Orthorhombic CuGaSiSe4 from first principles

CuGaSiSe4 was modelled from CuGaSiSe4 (I-4; itself a constructed crystal) by rearranging the Cu and Ga atoms into a pattern of space group Aem2.

Structure relaxed by r2SCAN in the program VASP. Also run on that structure: the hybrid HSE06 (VASP). Relaxed separately: PBEsol (Quantum ESPRESSO).

Computing times, on virtual CPUs of a shared Intel Xeon server
Method | k-points | One run
r2SCAN (VASP) | 4×4×3 | not given
r2SCAN (GPAW) | 4×4×3 | 5 min on 4 CPUs
PBEsol (Quantum ESPRESSO) | 4×4×3 | not given
B1WC (VASP) | 2×2×2 | not given
HSE06 (VASP) | 2×2×2 | not given
One run is the wall time to compute the 14-atom cell from scratch, at fixed geometry with those k-points, plus any analysis of its bands, orbitals and charges, which differs between methods.

The crystal is orthorhombic (Aem2). Its primitive cell in extended XYZ format, in Å:
14
Lattice="-2.807 2.807 -5.1851 2.807 -2.807 -5.1851 -5.6172 -5.6172 0" pbc="T T T"
Si -5.663 -2.856 -2.598
Si 0.045 -2.762 -2.598
Cu 0 0 -10.283
Cu 0 0 -5.098
Ga -2.809 -2.809 -5.296
Ga -2.809 -2.809 -0.111
Se -6.989 -4.182 -3.77
Se -1.407 -4.214 -3.792
Se -4.228 -4.26 -6.575
Se -1.357 -1.389 -1.39
Se -4.21 -1.403 -3.792
Se 1.372 -1.435 -3.77
Se -4.26 -4.228 -1.39
Se -1.389 -1.357 -6.575

Property | r2SCAN | HSE06 | PBEsol
Band gap (eV) | 0.68 | 1.42 | 0.43
Formation energy (eV/atom) | −0.504 | n/a | −0.398
Volume per atom (Å³) | 23.36 | n/a | 22.57

In r2SCAN the gap is nearly direct in this ordered cell; the valence edge is mainly Cu d and Se p; the conduction edge is mainly Ga s, Se p and Se s.

At 0 K, the machine-learned potential PET-OMat-S finds no imaginary vibration in a supercell of 56 atoms. In r2SCAN another ordering, of space group C2, lies 42 meV/atom lower.